Relaxed crystal structures

TaSi (P4/nmm), relaxed in r2SCAN:
{"group": "P4/nmm", "origin": 2, "cell": {"a": 3.387, "c": 5.434}, "sites": [["Ta", "2c", 0.25, 0.25, 0.1396], ["Si", "2c", 0.25, 0.25, 0.6292]]}

ReSi (P4/nmm), relaxed in r2SCAN:
{"group": "P4/nmm", "origin": 2, "cell": {"a": 3.1, "c": 5.561}, "sites": [["Re", "2c", 0.25, 0.25, 0.1682], ["Si", "2c", 0.25, 0.25, 0.6256]]}
